Relaxed structures from a DFT study of cyclo[CH2CH2CHCHCH] adsorbed on Si-terminated IrSi(011) (axes b < a < c)

They can include metastable forms and reference structures, such as a clean host or a free molecule. Learned potentials proposed many of the starting structures, and made any amorphous part.

A slab (C5H7Ir48Si48), relaxed in rev-vdW-DF2 with the first 48 atoms held:
108
Lattice="13.176 0 0 -5.5698 11.9409 0 0 0 25" pbc="T T F"
Si 6.923 2.416 6
Si -0.296 2.818 6
Si 2.237 5.401 6
Si 8.194 5.803 6
Si -2.449 8.386 6
Si 3.507 8.788 6
Si 6.04 11.371 6
Si -1.179 11.774 6
Ir 0.398 0.6 6.788
Ir 4.62 2.107 6.788
Ir 8.888 3.585 6.788
Ir -0.066 5.092 6.788
Ir 4.201 6.571 6.788
Ir 8.423 8.078 6.788
Ir -0.485 9.556 6.788
Ir 3.737 11.063 6.788
Ir 6.696 0.194 7.05
Ir 10.963 1.672 7.05
Ir 2.009 3.179 7.05
Ir 6.277 4.657 7.05
Ir -2.677 6.164 7.05
Ir 1.59 7.643 7.05
Ir 5.812 9.15 7.05
Ir -3.096 10.628 7.05
Si 2.703 0.961 7.837
Si 8.66 1.364 7.837
Si 11.193 3.947 7.837
Si 3.973 4.349 7.837
Si 6.506 6.932 7.837
Si -0.713 7.334 7.837
Si 1.82 9.917 7.837
Si 7.777 10.319 7.837
Si 12.434 0.724 8.916
Si 5.215 1.126 8.916
Si 7.747 3.709 8.916
Si 0.528 4.111 8.916
Si 3.061 6.694 8.916
Si 9.018 7.096 8.916
Si -1.625 9.68 8.916
Si 4.331 10.082 8.916
Ir 10.131 0.415 9.704
Ir 1.222 1.894 9.704
Ir 5.444 3.401 9.704
Ir 9.712 4.879 9.704
Ir 0.758 6.386 9.704
Ir 5.025 7.864 9.704
Ir -3.929 9.371 9.704
Ir 0.339 10.849 9.704
Ir 7.52 1.503 9.905
Ir -1.373 2.974 9.905
Ir 2.835 4.49 9.934
Ir 7.119 5.96 9.901
Ir -1.851 7.47 9.911
Ir 2.428 8.943 9.907
Ir 6.638 10.453 9.911
Ir -2.262 11.921 9.9
Si 3.503 2.278 10.717
Si 9.5 2.652 10.726
Si -1.177 5.252 10.733
Si 4.849 5.625 10.706
Si 0.135 8.614 10.734
Si 2.632 11.222 10.733
Si -4.555 11.608 10.731
Si 7.313 8.238 10.751
Si 0.141 2.094 11.914
Si 6.097 2.495 11.908
Si 8.587 5.115 11.881
Si 1.429 5.46 11.858
Si 3.912 8.101 11.883
Si -3.246 8.439 11.885
Si -0.787 11.057 11.869
Si 5.25 11.42 11.879
Ir 10.975 1.83 12.548
Ir -3.101 10.777 12.543
Ir 6.835 0.268 12.551
Ir 2.138 3.259 12.607
Ir 6.281 4.81 12.564
Ir -2.531 6.232 12.589
Ir 1.604 7.797 12.575
Ir 5.957 9.213 12.604
Ir 4.172 1.301 12.697
Ir 3.673 5.824 12.697
Ir 8.359 2.86 12.787
Ir -0.501 4.308 12.788
Ir 7.994 7.298 12.805
Ir -1.001 8.829 12.794
Ir 3.306 10.287 12.801
Ir 7.481 11.811 12.766
Si 9.091 0.631 13.392
Si 10.338 4.013 13.403
Si -0.279 6.591 13.405
Si 5.64 6.973 13.408
Si 8.216 9.583 13.421
Si 0.975 9.994 13.4
Si 1.875 0.994 13.594
Si 4.417 3.577 13.594
C 2.197 3.21 14.83
H 1.389 3.89 15.13
C 1.999 1.753 15.322
C 3.595 3.643 15.322
H 3.969 0.771 15.433
H 3.61 4.704 15.628
H 1.091 1.65 15.934
C 3.289 1.355 16.083
C 3.967 2.684 16.456
H 5.053 2.58 16.599
H 3.071 0.724 16.957
H 3.545 3.069 17.401

A slab (C5H7Ir48Si48), relaxed in rev-vdW-DF2 with the first 48 atoms held:
108
Lattice="13.176 0 0 -5.5698 11.9409 0 0 0 25" pbc="T T F"
Si 6.923 2.416 6
Si -0.296 2.818 6
Si 2.237 5.401 6
Si 8.194 5.803 6
Si -2.449 8.386 6
Si 3.507 8.788 6
Si 6.04 11.371 6
Si -1.179 11.774 6
Ir 0.398 0.6 6.788
Ir 4.62 2.107 6.788
Ir 8.888 3.585 6.788
Ir -0.066 5.092 6.788
Ir 4.201 6.571 6.788
Ir 8.423 8.078 6.788
Ir -0.485 9.556 6.788
Ir 3.737 11.063 6.788
Ir 6.696 0.194 7.05
Ir 10.963 1.672 7.05
Ir 2.009 3.179 7.05
Ir 6.277 4.657 7.05
Ir -2.677 6.164 7.05
Ir 1.59 7.643 7.05
Ir 5.812 9.15 7.05
Ir -3.096 10.628 7.05
Si 2.703 0.961 7.837
Si 8.66 1.364 7.837
Si 11.193 3.947 7.837
Si 3.973 4.349 7.837
Si 6.506 6.932 7.837
Si -0.713 7.334 7.837
Si 1.82 9.917 7.837
Si 7.777 10.319 7.837
Si 12.434 0.724 8.916
Si 5.215 1.126 8.916
Si 7.747 3.709 8.916
Si 0.528 4.111 8.916
Si 3.061 6.694 8.916
Si 9.018 7.096 8.916
Si -1.625 9.68 8.916
Si 4.331 10.082 8.916
Ir 10.131 0.415 9.704
Ir 1.222 1.894 9.704
Ir 5.444 3.401 9.704
Ir 9.712 4.879 9.704
Ir 0.758 6.386 9.704
Ir 5.025 7.864 9.704
Ir -3.929 9.371 9.704
Ir 0.339 10.849 9.704
Ir 7.522 1.497 9.911
Ir -1.38 2.962 9.898
Ir 2.834 4.489 9.904
Ir 7.117 5.96 9.905
Ir -1.85 7.478 9.933
Ir 2.431 8.945 9.9
Ir 6.639 10.457 9.911
Ir -2.259 11.928 9.908
Si 3.515 2.267 10.732
Si 9.507 2.651 10.734
Si -1.184 5.262 10.713
Si 4.814 5.638 10.725
Si 7.312 8.238 10.731
Si 0.162 8.609 10.713
Si -4.551 11.599 10.737
Si 2.627 11.224 10.751
Si 0.094 2.098 11.868
Si 6.135 2.466 11.879
Si 8.635 5.077 11.916
Si 1.404 5.485 11.914
Si 3.902 8.103 11.88
Si -3.257 8.45 11.857
Si -0.773 11.089 11.884
Si 5.245 11.429 11.889
Ir 2.146 3.254 12.547
Ir 6.288 4.816 12.546
Ir 6.84 0.259 12.605
Ir 10.959 1.822 12.557
Ir -2.546 6.25 12.597
Ir 1.599 7.802 12.567
Ir 5.959 9.219 12.586
Ir -3.08 10.784 12.579
Ir -0.52 4.278 12.69
Ir -1.015 8.809 12.71
Ir 4.188 1.334 12.801
Ir 8.365 2.856 12.763
Ir 3.671 5.847 12.784
Ir 7.988 7.293 12.784
Ir 3.307 10.285 12.806
Ir 7.49 11.814 12.799
Si 9.098 0.629 13.425
Si 1.859 1.041 13.401
Si 4.404 3.619 13.389
Si 5.651 6.999 13.4
Si 8.211 9.575 13.406
Si 0.952 9.963 13.411
Si 10.377 3.988 13.604
Si -0.274 6.576 13.584
C -2.486 6.216 14.818
H -3.135 7.053 15.112
C 10.218 4.836 15.307
C -1.021 6.371 15.32
H -0.117 4.374 15.444
H 9.148 4.833 15.573
H -0.912 7.277 15.937
C -0.675 5.076 16.092
C -2.032 4.451 16.464
H 11.213 3.363 16.624
H -0.039 5.276 16.966
H 10.763 4.899 17.399

A slab (C5H7Ir48Si48), relaxed in rev-vdW-DF2 with the first 48 atoms held:
108
Lattice="13.176 0 0 -5.5698 11.9409 0 0 0 25" pbc="T T F"
Si 6.923 2.416 6
Si -0.296 2.818 6
Si 2.237 5.401 6
Si 8.194 5.803 6
Si -2.449 8.386 6
Si 3.507 8.788 6
Si 6.04 11.371 6
Si -1.179 11.774 6
Ir 0.398 0.6 6.788
Ir 4.62 2.107 6.788
Ir 8.888 3.585 6.788
Ir -0.066 5.092 6.788
Ir 4.201 6.571 6.788
Ir 8.423 8.078 6.788
Ir -0.485 9.556 6.788
Ir 3.737 11.063 6.788
Ir 6.696 0.194 7.05
Ir 10.963 1.672 7.05
Ir 2.009 3.179 7.05
Ir 6.277 4.657 7.05
Ir -2.677 6.164 7.05
Ir 1.59 7.643 7.05
Ir 5.812 9.15 7.05
Ir -3.096 10.628 7.05
Si 2.703 0.961 7.837
Si 8.66 1.364 7.837
Si 11.193 3.947 7.837
Si 3.973 4.349 7.837
Si 6.506 6.932 7.837
Si -0.713 7.334 7.837
Si 1.82 9.917 7.837
Si 7.777 10.319 7.837
Si 12.434 0.724 8.916
Si 5.215 1.126 8.916
Si 7.747 3.709 8.916
Si 0.528 4.111 8.916
Si 3.061 6.694 8.916
Si 9.018 7.096 8.916
Si -1.625 9.68 8.916
Si 4.331 10.082 8.916
Ir 10.131 0.415 9.704
Ir 1.222 1.894 9.704
Ir 5.444 3.401 9.704
Ir 9.712 4.879 9.704
Ir 0.758 6.386 9.704
Ir 5.025 7.864 9.704
Ir -3.929 9.371 9.704
Ir 0.339 10.849 9.704
Ir 7.519 1.501 9.906
Ir -1.38 2.97 9.912
Ir 7.129 5.96 9.876
Ir -1.855 7.472 9.908
Ir 2.428 8.939 9.904
Ir 6.64 10.46 9.902
Ir -2.265 11.929 9.911
Ir 2.847 4.513 9.951
Si 3.525 2.26 10.738
Si 9.502 2.643 10.725
Si -1.196 5.254 10.729
Si 4.861 5.634 10.682
Si 7.314 8.239 10.718
Si 0.123 8.625 10.726
Si 2.629 11.221 10.721
Si -4.556 11.597 10.748
Si 0.063 2.09 11.885
Si 6.075 2.469 11.921
Si 8.577 5.081 11.861
Si 1.355 5.409 11.852
Si 3.911 8.015 11.924
Si -3.26 8.447 11.887
Si -0.81 11.071 11.885
Si 5.239 11.413 11.876
Ir 2.119 3.187 12.508
Ir 6.249 4.811 12.453
Ir 1.565 7.771 12.536
Ir 5.939 9.182 12.524
Ir 6.83 0.246 12.555
Ir 10.942 1.812 12.582
Ir -2.559 6.225 12.575
Ir -3.112 10.777 12.598
Ir 3.561 5.724 12.68
Ir 4.176 1.319 12.798
Ir 8.334 2.841 12.766
Ir -0.539 4.289 12.787
Ir 7.969 7.258 12.752
Ir -1.023 8.822 12.787
Ir 3.298 10.242 12.764
Ir 7.46 11.794 12.797
Si 9.071 0.59 13.399
Si 1.831 1.026 13.436
Si 10.301 4.006 13.412
Si -0.314 6.58 13.406
Si 8.167 9.537 13.407
Si 0.965 9.971 13.382
Si 5.684 6.915 13.54
Si 4.393 3.607 13.601
C 3.828 5.796 14.882
H 2.796 6.066 15.15
C 4.292 4.403 15.345
C 4.909 6.782 15.285
H 6.481 4.307 15.468
H 4.51 7.775 15.544
H 3.51 3.913 15.947
C 5.627 4.599 16.102
C 5.712 6.11 16.406
H 6.753 6.465 16.466
H 5.671 3.984 17.012
H 5.232 6.335 17.374

A slab (C5H7Ir48Si48), relaxed in rev-vdW-DF2 with the first 48 atoms held:
108
Lattice="13.176 0 0 -5.5698 11.9409 0 0 0 25" pbc="T T F"
Si 6.923 2.416 6
Si -0.296 2.818 6
Si 2.237 5.401 6
Si 8.194 5.803 6
Si -2.449 8.386 6
Si 3.507 8.788 6
Si 6.04 11.371 6
Si -1.179 11.774 6
Ir 0.398 0.6 6.788
Ir 4.62 2.107 6.788
Ir 8.888 3.585 6.788
Ir -0.066 5.092 6.788
Ir 4.201 6.571 6.788
Ir 8.423 8.078 6.788
Ir -0.485 9.556 6.788
Ir 3.737 11.063 6.788
Ir 6.696 0.194 7.05
Ir 10.963 1.672 7.05
Ir 2.009 3.179 7.05
Ir 6.277 4.657 7.05
Ir -2.677 6.164 7.05
Ir 1.59 7.643 7.05
Ir 5.812 9.15 7.05
Ir -3.096 10.628 7.05
Si 2.703 0.961 7.837
Si 8.66 1.364 7.837
Si 11.193 3.947 7.837
Si 3.973 4.349 7.837
Si 6.506 6.932 7.837
Si -0.713 7.334 7.837
Si 1.82 9.917 7.837
Si 7.777 10.319 7.837
Si 12.434 0.724 8.916
Si 5.215 1.126 8.916
Si 7.747 3.709 8.916
Si 0.528 4.111 8.916
Si 3.061 6.694 8.916
Si 9.018 7.096 8.916
Si -1.625 9.68 8.916
Si 4.331 10.082 8.916
Ir 10.131 0.415 9.704
Ir 1.222 1.894 9.704
Ir 5.444 3.401 9.704
Ir 9.712 4.879 9.704
Ir 0.758 6.386 9.704
Ir 5.025 7.864 9.704
Ir -3.929 9.371 9.704
Ir 0.339 10.849 9.704
Ir 7.52 1.503 9.907
Ir -1.375 2.973 9.905
Ir 2.834 4.493 9.901
Ir 7.109 5.957 9.911
Ir -1.852 7.476 9.905
Ir 2.425 8.944 9.911
Ir 6.632 10.453 9.901
Ir -2.257 11.93 9.933
Si 3.489 2.294 10.706
Si 9.499 2.651 10.732
Si -1.17 5.253 10.726
Si 7.317 8.242 10.731
Si 0.129 8.616 10.732
Si 2.622 11.227 10.734
Si -4.543 11.6 10.715
Si 4.817 5.632 10.75
Si 0.125 2.102 11.908
Si 6.129 2.491 11.883
Si 8.571 5.106 11.879
Si 1.447 5.465 11.881
Si 3.891 8.087 11.885
Si -3.291 8.475 11.914
Si -0.785 11.065 11.858
Si 5.223 11.422 11.869
Ir 10.97 1.828 12.55
Ir -2.54 6.24 12.547
Ir 5.948 9.207 12.542
Ir 6.829 0.27 12.575
Ir 2.145 3.246 12.565
Ir 6.272 4.814 12.604
Ir 1.589 7.802 12.587
Ir -3.08 10.777 12.606
Ir 4.166 1.311 12.697
Ir 7.461 11.792 12.694
Ir 8.366 2.865 12.801
Ir -0.501 4.306 12.786
Ir 3.676 5.85 12.804
Ir 7.982 7.294 12.766
Ir -1.013 8.828 12.787
Ir 3.296 10.286 12.794
Si 9.086 0.629 13.4
Si 4.376 3.579 13.408
Si 10.346 4.026 13.392
Si -0.292 6.586 13.403
Si 5.652 7.018 13.421
Si 0.962 9.994 13.405
Si 1.814 1.035 13.593
Si 8.153 9.582 13.595
C -3.151 10.809 14.831
H -2.193 10.362 15.129
C 2.223 0.319 15.322
C -4.389 10.017 15.323
H 7.07 11.392 15.433
H 3.179 0.781 15.626
H -4.101 9.149 15.935
C 7.884 11.02 16.084
C 1.198 0.252 16.458
H 0.645 1.193 16.602
H 7.4 10.557 16.957
H 1.725 0.031 17.403
